Relaxed structures from a DFT study of Ge on N's site at the prismatic stacking fault on (11-20) in GaN (P63mc)

They can include metastable forms and reference structures, such as a clean host or a free molecule. Learned potentials proposed many of the starting structures, and made any amorphous part.

A guest at one site (Ga120GeN119, charge -1), relaxed in r2SCAN:
240
Lattice="10.3685 0 0 0 11.0286 0 -2.5921 0 24.0629" pbc="T T T"
Ga -0.011 0.928 0.722
N 3.223 0.928 0.711
Ga 5.175 0.929 0.73
N 8.406 0.926 0.725
N 0.629 4.609 0.715
Ga 2.581 4.611 0.711
N 5.815 4.609 0.72
Ga 7.766 4.607 0.725
Ga -0.011 6.445 0.725
N 3.222 6.446 0.72
Ga 5.175 6.445 0.729
N 8.406 6.443 0.727
N 0.63 10.121 0.721
Ga 2.582 10.122 0.722
N 5.814 10.121 0.726
Ga 7.766 10.118 0.729
N 0.63 1.858 2.298
Ga 2.582 1.861 2.288
N 5.817 1.857 2.306
Ga 7.767 1.854 2.313
Ga -0.011 3.693 2.308
N 3.224 3.696 2.29
Ga 5.177 3.693 2.313
N 8.407 3.691 2.311
N 0.631 7.37 2.308
Ga 2.584 7.375 2.308
N 5.816 7.37 2.312
Ga 7.768 7.367 2.319
Ga -0.009 9.206 2.316
N 3.223 9.209 2.309
Ga 5.176 9.206 2.321
N 8.408 9.204 2.316
Ga -0.01 0.939 3.891
N 3.23 0.944 3.856
Ga 5.179 0.939 3.9
N 8.408 0.937 3.895
N 0.631 4.618 3.886
Ga 2.584 4.63 3.871
N 5.818 4.619 3.891
Ga 7.769 4.614 3.905
Ga -0.008 6.454 3.905
N 3.224 6.467 3.893
Ga 5.178 6.455 3.909
N 8.409 6.451 3.904
N 0.632 10.132 3.897
Ga 2.586 10.142 3.897
N 5.818 10.13 3.902
Ga 7.77 10.129 3.909
Ga 2.593 1.88 5.428
N 3.226 3.721 5.441
N 0.639 1.861 5.466
N 5.815 1.862 5.477
Ga 7.764 1.86 5.491
Ga -0.006 3.698 5.486
Ga 5.179 3.703 5.491
N 8.411 3.696 5.489
N 0.633 7.378 5.485
Ga 2.588 7.415 5.48
N 5.822 7.377 5.491
Ga 7.772 7.376 5.5
Ga -0.003 9.212 5.498
N 3.23 9.24 5.481
Ga 5.18 9.214 5.504
N 8.412 9.211 5.493
Ga -0.023 0.909 7.039
N 3.241 0.953 6.986
Ga 2.586 4.723 6.996
Ga 5.199 0.936 7.088
N 8.416 0.922 7.051
N 0.633 4.633 7.054
N 5.828 4.624 7.067
Ga 7.769 4.632 7.079
Ga -0.007 6.46 7.084
N 3.234 6.541 7.06
Ga 5.18 6.456 7.09
N 8.412 6.469 7.088
N 0.648 10.115 7.083
Ga 2.601 10.149 7.094
N 5.816 10.117 7.093
Ga 7.766 10.128 7.09
Ga 2.495 1.985 8.439
N 3.249 3.815 8.498
N 0.557 1.863 8.6
N 5.949 1.865 8.605
Ga 7.863 1.873 8.669
Ga -0.001 3.703 8.664
Ga 5.181 3.652 8.659
N 8.435 3.721 8.659
N 0.655 7.36 8.679
Ga 2.604 7.398 8.717
N 5.831 7.37 8.683
Ga 7.777 7.384 8.701
Ga 0.021 9.19 8.696
N 3.238 9.237 8.697
Ga 5.18 9.206 8.715
N 8.442 9.203 8.663
Ga 2.629 4.45 10.239
N 0.67 4.532 10.236
N 5.836 4.537 10.226
Ga 7.776 4.582 10.233
Ga 0.024 6.438 10.24
Ga 5.181 6.441 10.238
N 3.248 6.457 10.24
N 8.442 6.49 10.247
Ga 7.825 10.087 10.247
Ga 2.614 10.259 10.247
Ga 0.071 0.946 10.26
Ga 5.428 0.987 10.268
N 8.472 0.979 10.26
N 0.656 10.059 10.259
N 5.895 10.054 10.259
Ge 3.267 1.663 10.51
Ga 7.878 0.886 12.15
N 8.435 4.519 12.087
Ga 0.015 4.553 12.086
N 3.249 4.562 12.132
Ga 5.183 4.556 12.083
Ga 2.6 6.426 12.083
Ga 7.786 6.433 12.094
N 0.653 6.468 12.098
N 5.847 6.469 12.092
Ga -0.002 10.028 12.106
N 3.252 9.998 12.146
N 8.444 9.99 12.095
Ga 5.194 10.108 12.103
N 0.545 0.882 12.208
N 5.971 0.905 12.193
Ga 2.475 0.808 12.414
Ga 7.766 3.642 13.642
Ga 5.18 7.344 13.643
Ga 7.761 9.143 13.65
Ga -0.02 1.844 13.723
Ga 5.194 1.816 13.665
N 8.427 1.833 13.723
Ga 2.606 3.625 13.659
N 0.654 3.658 13.666
N 5.823 3.657 13.66
Ga -0.002 7.337 13.654
N 3.239 7.3 13.681
N 8.422 7.321 13.671
Ga 2.598 9.111 13.684
N 0.652 9.152 13.69
N 5.823 9.167 13.675
N 3.249 1.809 13.852
Ga -0.006 4.582 15.248
Ga 5.173 4.582 15.246
N 8.41 4.568 15.249
N 0.637 0.897 15.306
N 5.818 0.9 15.289
Ga 7.76 0.886 15.274
N 3.225 4.562 15.272
N 0.634 6.413 15.259
Ga 2.586 6.388 15.258
N 5.817 6.417 15.252
Ga 7.766 6.4 15.25
Ga -0.008 10.094 15.257
N 3.225 10.069 15.285
Ga 5.176 10.096 15.257
N 8.409 10.08 15.25
Ga 2.588 0.877 15.374
N 0.631 3.659 16.847
N 5.817 3.663 16.844
Ga 7.769 3.658 16.836
Ga -0.008 7.334 16.838
N 3.224 7.325 16.85
Ga 5.177 7.334 16.835
N 8.408 7.332 16.84
Ga 7.769 9.17 16.838
Ga -0.013 1.823 16.869
N 3.231 1.825 16.927
Ga 5.179 1.824 16.861
N 8.406 1.821 16.861
Ga 2.586 3.655 16.854
N 0.63 9.17 16.854
Ga 2.584 9.158 16.86
N 5.817 9.171 16.852
Ga 7.766 0.904 18.442
N -1.962 4.584 18.431
Ga -0.01 4.585 18.428
N 3.223 4.584 18.445
Ga 5.175 4.584 18.428
N 0.63 6.42 18.437
Ga 2.583 6.417 18.437
N 5.815 6.421 18.436
Ga 7.767 6.42 18.428
N -1.962 10.095 18.434
Ga -0.011 10.095 18.435
N 3.222 10.092 18.45
Ga 5.176 10.096 18.434
N 0.629 0.902 18.458
Ga 2.581 0.9 18.48
N 5.817 0.903 18.454
N -1.963 1.834 20.028
Ga -0.013 1.833 20.03
Ga 5.175 1.832 20.031
N 0.629 3.669 20.023
Ga 2.583 3.669 20.028
N 5.814 3.669 20.025
Ga 7.766 3.67 20.018
N -1.963 7.346 20.019
Ga -0.011 7.345 20.019
N 3.222 7.344 20.026
Ga 5.174 7.345 20.02
N 0.629 9.18 20.029
Ga 2.582 9.178 20.032
N 5.814 9.181 20.029
Ga 7.766 9.182 20.021
N 3.224 1.834 20.053
N 0.629 0.915 21.617
Ga 2.581 0.916 21.628
N 5.814 0.915 21.62
Ga 7.765 0.917 21.613
N -1.963 4.596 21.606
Ga -0.011 4.596 21.604
N 3.222 4.597 21.614
Ga 5.174 4.595 21.609
N 0.629 6.432 21.612
Ga 2.582 6.431 21.614
N 5.813 6.431 21.614
Ga 7.765 6.432 21.609
N -1.964 10.109 21.609
Ga -0.011 10.108 21.61
N 3.221 10.108 21.618
Ga 5.174 10.107 21.613
N -1.964 1.846 23.195
Ga -0.012 1.845 23.194
N 3.223 1.846 23.206
Ga 5.174 1.843 23.202
N 0.629 3.681 23.192
Ga 2.582 3.681 23.202
N 5.813 3.68 23.2
Ga 7.765 3.682 23.196
N -1.963 7.359 23.195
Ga -0.011 7.359 23.195
N 3.222 7.358 23.199
Ga 5.174 7.357 23.2
N 0.629 9.194 23.2
Ga 2.582 9.193 23.206
N 5.814 9.193 23.204
Ga 7.765 9.195 23.2

A guest at one site (Ga120GeN119, charge -1), relaxed in r2SCAN:
240
Lattice="10.3685 0 0 0 11.0286 0 -2.5921 0 24.0629" pbc="T T T"
Ga -0.01 0.921 0.721
N 3.223 0.921 0.709
Ga 5.175 0.922 0.726
N 8.407 0.92 0.718
N 0.629 4.602 0.706
Ga 2.582 4.602 0.695
N 5.816 4.601 0.716
Ga 7.766 4.599 0.72
Ga -0.01 6.438 0.719
N 3.223 6.438 0.704
Ga 5.175 6.437 0.724
N 8.406 6.436 0.72
N 0.63 10.114 0.717
Ga 2.583 10.116 0.715
N 5.815 10.114 0.722
Ga 7.767 10.112 0.726
N 0.631 1.841 2.303
Ga 2.586 1.844 2.302
N 5.817 1.839 2.311
Ga 7.768 1.839 2.313
Ga -0.012 3.677 2.297
N 3.229 3.673 2.254
Ga 5.178 3.676 2.309
N 8.406 3.676 2.299
N 0.631 7.356 2.302
Ga 2.584 7.362 2.294
N 5.817 7.357 2.307
Ga 7.768 7.354 2.317
Ga -0.009 9.192 2.311
N 3.224 9.197 2.294
Ga 5.176 9.194 2.317
N 8.408 9.191 2.309
Ga 2.59 4.595 3.833
Ga -0.003 0.92 3.901
N 3.225 0.931 3.882
Ga 5.173 0.922 3.911
N 8.41 0.919 3.894
N 0.637 4.593 3.87
N 5.818 4.592 3.889
Ga 7.764 4.593 3.897
Ga -0.007 6.427 3.896
N 3.227 6.432 3.861
Ga 5.18 6.429 3.9
N 8.409 6.43 3.899
N 0.632 10.112 3.893
Ga 2.587 10.13 3.885
N 5.819 10.113 3.899
Ga 7.769 10.113 3.904
N 3.233 3.685 5.387
Ga 2.591 7.383 5.437
N 3.236 9.192 5.435
N 0.648 1.825 5.49
Ga 2.606 1.842 5.506
N 5.809 1.831 5.503
Ga 7.761 1.834 5.494
Ga -0.011 3.656 5.458
Ga 5.187 3.682 5.512
N 8.422 3.657 5.459
N 5.821 7.346 5.484
N 0.636 7.353 5.471
Ga 7.766 7.354 5.495
Ga -0.01 9.181 5.484
Ga 5.183 9.181 5.494
N 8.408 9.191 5.487
Ga 2.501 4.713 6.895
N 3.236 0.811 7.026
N 0.55 4.613 7.023
N 5.953 4.607 7.034
N 3.237 6.519 7.01
Ga -0.012 0.87 7.057
Ga 5.185 0.897 7.105
N 8.422 0.902 7.056
Ga 7.871 4.615 7.061
Ga -0.014 6.449 7.075
Ga 5.188 6.392 7.077
N 8.422 6.475 7.091
Ga 2.593 10.041 7.053
N 0.638 10.065 7.081
N 5.821 10.077 7.091
Ga 7.766 10.107 7.087
Ga 2.514 1.596 8.676
N 0.568 1.744 8.675
N 5.959 1.749 8.679
Ga 7.874 1.821 8.69
Ga 0.092 3.647 8.693
Ga 5.493 3.647 8.702
Ge 3.283 3.666 8.691
N 8.479 3.677 8.678
N 0.659 7.329 8.673
Ga 2.608 7.319 8.685
N 5.825 7.321 8.673
Ga 7.766 7.368 8.698
Ga 5.178 9.145 8.69
Ga 0.005 9.151 8.692
N 3.237 9.15 8.657
N 8.427 9.192 8.676
N 3.257 0.79 10.241
Ga 5.196 0.901 10.214
Ga 0.001 0.878 10.262
N 8.445 0.942 10.272
N 0.558 4.578 10.311
N 5.98 4.571 10.306
Ga 7.896 4.604 10.268
Ga 5.186 6.437 10.254
Ga 0.006 6.483 10.265
N 8.444 6.54 10.274
N 3.251 6.617 10.343
N 0.658 9.992 10.274
Ga 2.609 9.965 10.278
N 5.844 10.009 10.26
Ga 7.78 10.072 10.252
Ga 2.505 4.668 10.477
Ga 2.608 0.89 12.08
Ga 7.772 0.923 12.099
N 0.665 0.951 12.104
N 5.828 0.963 12.088
Ga 5.211 4.609 12.111
N 0.667 6.535 12.128
N 5.837 6.523 12.12
Ga 7.766 6.476 12.111
N 3.247 10.005 12.146
N 8.43 10.043 12.113
Ga 0.003 10.071 12.116
Ga 5.185 10.077 12.101
Ga -0.01 4.63 12.159
N 8.439 4.586 12.152
Ga 2.613 6.569 12.171
N 3.268 4.675 12.251
N 3.231 1.84 13.647
Ga 0.002 1.859 13.636
Ga 5.177 1.86 13.633
N 8.422 1.838 13.66
N 0.649 3.684 13.689
Ga 2.595 3.677 13.692
N 5.828 3.683 13.679
Ga 7.77 3.664 13.66
Ga -0.01 7.386 13.678
Ga 5.184 7.388 13.675
N 8.418 7.36 13.69
N 0.642 9.205 13.701
Ga 2.585 9.193 13.713
N 5.834 9.21 13.688
Ga 7.771 9.18 13.667
N 3.248 7.394 13.761
Ga 2.582 0.932 15.249
N 5.815 0.942 15.247
Ga 7.766 0.921 15.247
N 0.631 0.942 15.251
Ga -0.011 4.608 15.267
N 3.227 4.592 15.299
Ga 5.174 4.61 15.259
N 8.409 4.591 15.264
N 0.631 6.442 15.269
Ga 2.583 6.423 15.288
N 5.819 6.443 15.268
Ga 7.767 6.425 15.261
Ga -0.014 10.139 15.266
N 3.227 10.135 15.288
Ga 5.176 10.137 15.259
N 8.407 10.118 15.263
Ga -0.009 1.85 16.838
N 3.223 1.847 16.846
N 8.406 1.843 16.84
Ga 5.176 1.851 16.836
N 5.817 3.685 16.849
Ga 7.767 3.68 16.845
Ga -0.009 7.364 16.847
Ga 5.175 7.363 16.847
N 8.407 7.36 16.848
N 0.631 9.202 16.848
N 5.815 9.201 16.846
Ga 7.767 9.196 16.842
N 0.63 3.684 16.853
Ga 2.583 3.68 16.865
N 3.223 7.364 16.868
Ga 2.584 9.2 16.856
N 0.629 0.926 18.429
Ga 2.582 0.925 18.43
N 5.813 0.927 18.429
Ga 7.766 0.925 18.426
N -1.963 4.603 18.435
Ga -0.012 4.605 18.433
Ga 5.174 4.604 18.433
N 0.629 6.441 18.437
Ga 2.582 6.441 18.445
N 5.814 6.441 18.438
Ga 7.766 6.44 18.432
N -1.963 10.117 18.435
Ga -0.011 10.119 18.433
N 3.223 10.119 18.445
Ga 5.174 10.119 18.433
N 3.223 4.605 18.45
N -1.964 1.845 20.017
Ga -0.011 1.845 20.016
N 3.221 1.845 20.021
Ga 5.173 1.845 20.018
N 0.629 3.68 20.017
Ga 2.581 3.681 20.027
N 5.813 3.681 20.021
Ga 7.765 3.681 20.018
N -1.964 7.361 20.021
Ga -0.012 7.361 20.02
N 3.222 7.363 20.031
Ga 5.173 7.36 20.023
N 0.629 9.197 20.02
Ga 2.582 9.198 20.027
N 5.813 9.197 20.022
Ga 7.765 9.197 20.02
N 0.629 0.923 21.602
Ga 2.581 0.924 21.61
N 5.813 0.924 21.606
Ga 7.765 0.924 21.605
N -1.964 4.603 21.603
Ga -0.012 4.602 21.599
N 3.222 4.603 21.611
Ga 5.173 4.601 21.608
N 0.629 6.438 21.603
Ga 2.581 6.439 21.614
N 5.813 6.438 21.61
Ga 7.765 6.439 21.607
N -1.964 10.117 21.607
Ga -0.011 10.117 21.606
N 3.222 10.118 21.613
Ga 5.173 10.116 21.61
N -1.963 1.844 23.191
Ga -0.01 1.843 23.191
N 3.221 1.844 23.196
Ga 5.173 1.842 23.197
N 0.631 3.678 23.176
Ga 2.582 3.68 23.198
N 5.813 3.678 23.191
Ga 7.764 3.68 23.19
N -1.963 7.36 23.191
Ga -0.011 7.36 23.189
N 3.222 7.36 23.197
Ga 5.174 7.358 23.2
N 0.63 9.195 23.188
Ga 2.582 9.196 23.201
N 5.813 9.194 23.195
Ga 7.765 9.196 23.196

A guest at one site (Ga120GeN119, charge -1), relaxed in r2SCAN:
240
Lattice="10.3685 0 0 0 11.0286 0 -2.5921 0 24.0629" pbc="T T T"
Ga -0.011 0.923 0.704
N 3.231 0.919 0.657
Ga 5.179 0.923 0.716
N 8.407 0.921 0.707
N 0.631 4.603 0.708
Ga 2.585 4.609 0.701
N 5.818 4.604 0.713
Ga 7.769 4.599 0.724
Ga -0.008 6.439 0.72
N 3.224 6.444 0.705
Ga 5.177 6.441 0.726
N 8.409 6.436 0.718
N 0.632 10.116 0.712
Ga 2.587 10.118 0.713
N 5.818 10.114 0.72
Ga 7.769 10.113 0.723
Ga 2.59 1.844 2.232
N 0.637 1.842 2.277
N 5.82 1.841 2.296
Ga 7.766 1.839 2.306
Ga -0.007 3.676 2.303
N 3.228 3.681 2.269
Ga 5.181 3.677 2.309
N 8.41 3.677 2.306
N 0.633 7.361 2.301
Ga 2.588 7.378 2.296
N 5.82 7.362 2.308
Ga 7.77 7.36 2.313
Ga -0.001 9.199 2.312
N 3.225 9.207 2.295
Ga 5.174 9.2 2.322
N 8.412 9.195 2.305
N 3.236 0.933 3.779
Ga 2.59 4.635 3.843
N 3.237 6.444 3.849
Ga -0.01 0.908 3.866
Ga 5.189 0.934 3.919
N 8.422 0.904 3.867
N 0.637 4.606 3.876
N 5.822 4.598 3.891
Ga 7.767 4.601 3.901
Ga -0.01 6.433 3.892
Ga 5.184 6.433 3.902
N 8.408 6.438 3.895
N 0.65 10.106 3.9
Ga 2.608 10.121 3.92
N 5.81 10.111 3.912
Ga 7.762 10.109 3.904
Ga 2.511 1.958 5.288
N 0.553 1.872 5.429
N 5.954 1.866 5.442
N 3.237 3.775 5.42
Ga 7.876 1.856 5.477
Ga -0.009 3.711 5.488
Ga 5.19 3.654 5.492
N 8.423 3.722 5.498
N 0.64 7.32 5.489
Ga 2.596 7.288 5.472
N 5.821 7.331 5.501
Ga 7.768 7.348 5.5
N 3.237 9.089 5.45
Ga -0.008 9.158 5.473
Ga 5.19 9.185 5.524
N 8.424 9.174 5.467
Ga 0.097 0.908 7.092
Ge 3.255 0.943 7.11
Ga 5.477 0.903 7.091
N 8.474 0.93 7.097
N 0.649 4.583 7.095
Ga 2.604 4.575 7.087
N 5.811 4.573 7.097
Ga 7.76 4.614 7.091
Ga 0.001 6.417 7.093
N 3.224 6.424 7.1
Ga 5.174 6.41 7.094
N 8.415 6.448 7.099
Ga 2.509 9.886 7.087
N 0.552 10.019 7.097
N 5.955 10.03 7.097
Ga 7.876 10.092 7.093
N 5.96 1.865 8.745
Ga 7.872 1.873 8.72
Ga 5.19 3.639 8.706
Ga -0.009 3.697 8.706
N 8.431 3.723 8.686
N 0.65 7.323 8.696
Ga 2.596 7.317 8.728
N 5.831 7.333 8.687
Ga 7.77 7.366 8.701
Ga -0.004 9.147 8.729
N 3.248 9.105 8.735
Ga 5.191 9.174 8.678
N 8.435 9.177 8.72
N 0.566 1.874 8.755
N 3.25 3.782 8.754
Ga 2.51 1.99 8.921
Ga 5.202 0.957 10.245
Ga 2.62 10.124 10.234
Ga -0.005 0.924 10.287
N 8.44 0.959 10.286
N 5.837 4.546 10.266
N 0.658 4.555 10.273
Ga 2.601 4.639 10.294
Ga 7.771 4.588 10.253
Ga -0.003 6.449 10.263
N 3.256 6.513 10.314
Ga 5.191 6.453 10.257
N 8.427 6.494 10.266
N 0.673 10.055 10.262
N 5.825 10.059 10.25
Ga 7.768 10.095 10.253
N 3.259 1.033 10.388
Ga 7.779 0.92 12.116
N 0.655 0.953 12.136
N 5.845 0.965 12.117
N 8.43 4.539 12.107
Ga 0.002 4.581 12.111
N 3.246 4.554 12.141
Ga 5.186 4.585 12.108
Ga 7.779 6.449 12.109
N 0.651 6.493 12.118
Ga 2.593 6.466 12.138
N 5.841 6.493 12.113
N 3.245 10.031 12.115
N 8.432 10.037 12.107
Ga 0.009 10.078 12.106
Ga 5.181 10.095 12.098
Ga 2.599 0.907 12.175
N 3.24 1.836 13.715
N 8.419 1.832 13.678
Ga -0.008 1.851 13.663
Ga 5.182 1.853 13.656
N 0.642 3.676 13.675
Ga 2.587 3.654 13.668
N 5.827 3.679 13.674
Ga 7.77 3.655 13.651
N 3.239 7.35 13.701
N 8.418 7.345 13.678
Ga -0.009 7.369 13.664
Ga 5.182 7.373 13.658
N 0.644 9.188 13.681
Ga 2.588 9.167 13.664
N 5.827 9.196 13.672
Ga 7.769 9.168 13.654
N 0.631 0.924 15.261
Ga 2.581 0.907 15.278
N 5.817 0.925 15.259
Ga 7.765 0.906 15.255
Ga -0.012 4.604 15.253
N 3.223 4.588 15.265
Ga 5.172 4.605 15.253
N 8.407 4.586 15.251
N 0.631 6.436 15.258
Ga 2.581 6.418 15.268
N 5.815 6.439 15.256
Ga 7.764 6.418 15.255
Ga -0.011 10.12 15.254
N 3.223 10.103 15.262
Ga 5.174 10.121 15.252
N 8.407 10.101 15.253
Ga -0.011 1.841 16.839
Ga 5.176 1.841 16.84
N 8.406 1.837 16.839
N 0.63 3.677 16.84
Ga 2.583 3.673 16.846
N 5.814 3.678 16.841
Ga 7.766 3.673 16.836
Ga -0.01 7.355 16.839
N 3.223 7.351 16.849
Ga 5.175 7.356 16.84
N 8.406 7.35 16.839
N 0.63 9.191 16.84
Ga 2.583 9.187 16.843
N 5.814 9.192 16.84
Ga 7.766 9.187 16.837
N 3.224 1.838 16.856
N 0.63 0.918 18.425
Ga 2.582 0.918 18.436
N 5.814 0.919 18.43
Ga 7.765 0.918 18.425
N -1.963 4.597 18.425
Ga -0.011 4.599 18.424
N 3.222 4.598 18.433
Ga 5.174 4.598 18.428
N 0.63 6.435 18.428
Ga 2.582 6.433 18.434
N 5.814 6.435 18.43
Ga 7.766 6.433 18.427
N -1.963 10.11 18.427
Ga -0.01 10.112 18.426
N 3.222 10.11 18.433
Ga 5.174 10.112 18.428
N -1.963 1.842 20.009
Ga -0.011 1.842 20.006
N 3.223 1.843 20.018
Ga 5.174 1.841 20.016
N 0.63 3.678 20.009
Ga 2.582 3.678 20.019
N 5.814 3.678 20.016
Ga 7.765 3.678 20.014
N -1.963 7.356 20.014
Ga -0.011 7.356 20.014
N 3.222 7.356 20.019
Ga 5.174 7.355 20.018
N 0.63 9.191 20.012
Ga 2.582 9.192 20.02
N 5.814 9.192 20.016
Ga 7.766 9.192 20.015
N 0.632 0.92 21.582
Ga 2.583 0.922 21.605
N 5.814 0.92 21.6
Ga 7.765 0.921 21.598
N -1.963 4.601 21.597
Ga -0.01 4.603 21.595
N 3.223 4.601 21.603
Ga 5.174 4.599 21.606
N 0.63 6.437 21.597
Ga 2.583 6.437 21.609
N 5.814 6.436 21.604
Ga 7.766 6.437 21.604
N -1.962 10.114 21.6
Ga -0.009 10.114 21.601
N 3.222 10.114 21.606
Ga 5.174 10.112 21.606
N -1.962 1.846 23.176
Ga -0.01 1.847 23.163
N 3.225 1.845 23.185
Ga 5.175 1.843 23.191
N 0.631 3.683 23.174
Ga 2.584 3.681 23.194
N 5.815 3.68 23.19
Ga 7.767 3.682 23.19
N -1.962 7.358 23.187
Ga -0.009 7.36 23.187
N 3.224 7.358 23.192
Ga 5.175 7.356 23.197
N 0.631 9.193 23.183
Ga 2.583 9.195 23.199
N 5.815 9.192 23.191
Ga 7.767 9.194 23.194

A guest at one site (Ga120GeN119, charge -1), relaxed in r2SCAN:
240
Lattice="10.3685 0 0 0 11.0286 0 -2.5921 0 24.0629" pbc="T T T"
Ga 2.591 4.596 0.643
Ga -0.001 0.924 0.721
N 3.226 0.931 0.704
Ga 5.175 0.925 0.73
N 8.412 0.92 0.713
N 0.637 4.596 0.687
N 5.82 4.596 0.706
Ga 7.766 4.593 0.715
Ga -0.006 6.43 0.713
N 3.228 6.434 0.678
Ga 5.181 6.431 0.718
N 8.411 6.431 0.715
N 0.633 10.115 0.71
Ga 2.588 10.131 0.705
N 5.821 10.116 0.717
Ga 7.771 10.114 0.722
N 3.237 3.684 2.19
N 0.651 1.83 2.309
Ga 2.608 1.842 2.33
N 5.81 1.835 2.322
Ga 7.762 1.833 2.314
Ga -0.009 3.661 2.276
Ga 5.189 3.687 2.328
N 8.423 3.656 2.277
N 0.638 7.358 2.287
Ga 2.591 7.384 2.255
N 5.823 7.351 2.301
Ga 7.768 7.353 2.311
Ga -0.009 9.186 2.301
N 3.238 9.193 2.256
Ga 5.185 9.186 2.311
N 8.409 9.19 2.303
Ga 2.51 4.705 3.7
N 0.554 4.624 3.839
N 3.237 6.52 3.831
N 3.237 0.806 3.857
Ga -0.007 0.881 3.881
Ga 5.19 0.909 3.931
N 8.424 0.895 3.874
N 5.955 4.619 3.851
Ga 7.876 4.606 3.886
Ga 5.19 6.407 3.9
Ga -0.008 6.463 3.898
N 8.424 6.471 3.906
Ga 2.596 10.033 3.88
N 0.64 10.072 3.898
N 5.822 10.084 3.908
Ga 7.769 10.097 3.908
Ga 2.513 1.59 5.504
N 0.555 1.745 5.506
N 5.954 1.757 5.507
Ga 7.877 1.804 5.506
Ga 0.099 3.665 5.508
Ge 3.261 3.675 5.513
Ga 5.484 3.665 5.507
N 8.474 3.675 5.508
N 0.652 7.336 5.507
Ga 2.61 7.31 5.507
N 5.812 7.326 5.508
Ga 7.764 7.355 5.506
Ga 0.005 9.173 5.506
N 3.227 9.161 5.505
Ga 5.178 9.166 5.506
N 8.416 9.192 5.507
Ga -0.01 0.868 7.123
Ga 5.188 0.897 7.074
N 8.424 0.9 7.136
Ga 7.874 4.617 7.122
Ga 5.187 6.396 7.108
Ga -0.011 6.453 7.108
N 8.423 6.479 7.106
Ga 2.594 10.04 7.125
N 0.64 10.063 7.115
N 5.822 10.076 7.105
Ga 7.766 10.106 7.099
N 3.237 0.81 7.15
N 0.552 4.617 7.175
N 5.955 4.612 7.163
N 3.237 6.529 7.183
Ga 2.506 4.721 7.315
N 0.662 1.824 8.688
N 5.821 1.831 8.679
Ga 7.763 1.85 8.701
Ga 2.61 1.857 8.68
Ga -0.008 3.64 8.742
Ga 5.192 3.67 8.692
N 8.433 3.66 8.727
N 5.833 7.345 8.704
N 0.649 7.351 8.716
Ga 7.77 7.369 8.709
Ga -0.008 9.165 8.717
N 3.249 9.196 8.745
Ga 5.187 9.166 8.708
N 8.42 9.192 8.7
N 3.248 3.685 8.813
Ga 2.593 7.4 8.767
Ga 0.008 0.938 10.248
Ga 5.181 0.941 10.242
N 3.243 0.988 10.267
N 8.432 0.978 10.261
N 0.656 4.527 10.294
N 5.838 4.533 10.277
Ga 2.599 4.559 10.342
Ga 7.773 4.575 10.261
Ga 0.004 6.435 10.258
Ga 5.187 6.443 10.257
N 3.246 6.486 10.3
N 8.432 6.483 10.261
N 0.652 10.06 10.265
Ga 2.596 10.121 10.263
N 5.84 10.062 10.261
Ga 7.78 10.101 10.251
Ga 7.777 0.941 12.1
N 0.653 0.985 12.105
Ga 2.596 0.953 12.107
N 5.836 0.987 12.1
N 8.426 4.546 12.116
Ga -0.004 4.587 12.123
Ga 5.192 4.59 12.118
N 0.651 6.495 12.114
Ga 2.594 6.466 12.129
N 5.841 6.497 12.111
Ga 7.779 6.453 12.104
Ga 0.001 10.105 12.104
N 3.245 10.071 12.116
Ga 5.186 10.107 12.101
N 8.429 10.06 12.105
N 3.254 4.566 12.168
Ga 7.769 9.179 13.65
N 3.235 1.843 13.678
N 8.418 1.839 13.669
Ga -0.008 1.862 13.652
Ga 5.178 1.864 13.651
N 0.641 3.684 13.682
Ga 2.584 3.664 13.683
N 5.829 3.685 13.681
Ga 7.769 3.662 13.658
Ga -0.008 7.382 13.654
N 3.236 7.368 13.687
Ga 5.179 7.382 13.653
N 8.418 7.357 13.67
N 0.642 9.205 13.67
Ga 2.586 9.188 13.658
N 5.826 9.206 13.669
N 0.63 0.932 15.248
N 5.815 0.933 15.249
Ga 7.764 0.913 15.249
N 0.63 6.449 15.249
Ga 7.764 6.429 15.249
Ga -0.012 10.129 15.25
N 8.406 10.109 15.248
Ga 2.58 0.915 15.255
Ga -0.013 4.616 15.254
N 3.224 4.6 15.269
Ga 5.173 4.615 15.256
N 8.407 4.597 15.251
Ga 2.581 6.433 15.259
N 5.815 6.449 15.25
N 3.223 10.113 15.256
Ga 5.173 10.129 15.25
Ga -0.01 1.848 16.833
N 3.222 1.844 16.839
Ga 5.175 1.848 16.836
N 8.406 1.843 16.833
N 0.63 3.684 16.832
Ga 2.582 3.68 16.846
N 5.815 3.684 16.838
Ga 7.766 3.679 16.834
Ga -0.01 7.364 16.833
N 3.223 7.361 16.841
Ga 5.175 7.364 16.837
N 8.406 7.358 16.833
N 0.63 9.2 16.833
Ga 2.583 9.196 16.839
N 5.814 9.2 16.835
Ga 7.766 9.195 16.834
N 0.63 0.925 18.42
Ga 2.582 0.924 18.428
N 5.814 0.925 18.424
Ga 7.766 0.924 18.423
N -1.963 4.603 18.42
Ga -0.011 4.605 18.416
N 3.223 4.604 18.429
Ga 5.174 4.604 18.426
N 0.63 6.441 18.418
Ga 2.583 6.44 18.428
N 5.814 6.44 18.424
Ga 7.766 6.439 18.422
N -1.963 10.116 18.422
Ga -0.01 10.119 18.421
N 3.223 10.117 18.427
Ga 5.175 10.118 18.426
N -1.962 1.844 20.009
Ga -0.009 1.845 20.009
N 3.223 1.844 20.014
Ga 5.175 1.843 20.015
N 0.632 3.68 19.991
Ga 2.583 3.681 20.015
N 5.814 3.68 20.008
Ga 7.765 3.681 20.007
N -1.962 7.361 20.007
Ga -0.009 7.362 20.005
N 3.223 7.361 20.012
Ga 5.175 7.359 20.015
N 0.631 9.197 20.004
Ga 2.583 9.197 20.016
N 5.815 9.196 20.011
Ga 7.767 9.196 20.012
N 0.632 0.922 21.591
Ga 2.584 0.923 21.608
N 5.816 0.922 21.599
Ga 7.768 0.923 21.602
N -1.962 4.603 21.586
Ga -0.009 4.604 21.573
N 3.226 4.603 21.596
Ga 5.176 4.601 21.6
N 0.632 6.44 21.583
Ga 2.585 6.439 21.603
N 5.816 6.438 21.599
Ga 7.767 6.439 21.599
N -1.961 10.115 21.597
Ga -0.008 10.117 21.595
N 3.224 10.116 21.601
Ga 5.176 10.114 21.606
N 0.639 3.674 23.129
N -1.959 1.843 23.184
Ga -0.005 1.845 23.185
N 3.226 1.841 23.192
Ga 5.178 1.84 23.195
Ga 2.588 3.679 23.189
N 5.816 3.677 23.179
Ga 7.766 3.678 23.177
N -1.96 7.359 23.181
Ga -0.006 7.364 23.174
N 3.226 7.359 23.186
Ga 5.177 7.355 23.196
N 0.633 9.199 23.175
Ga 2.586 9.196 23.197
N 5.817 9.192 23.189
Ga 7.769 9.195 23.191
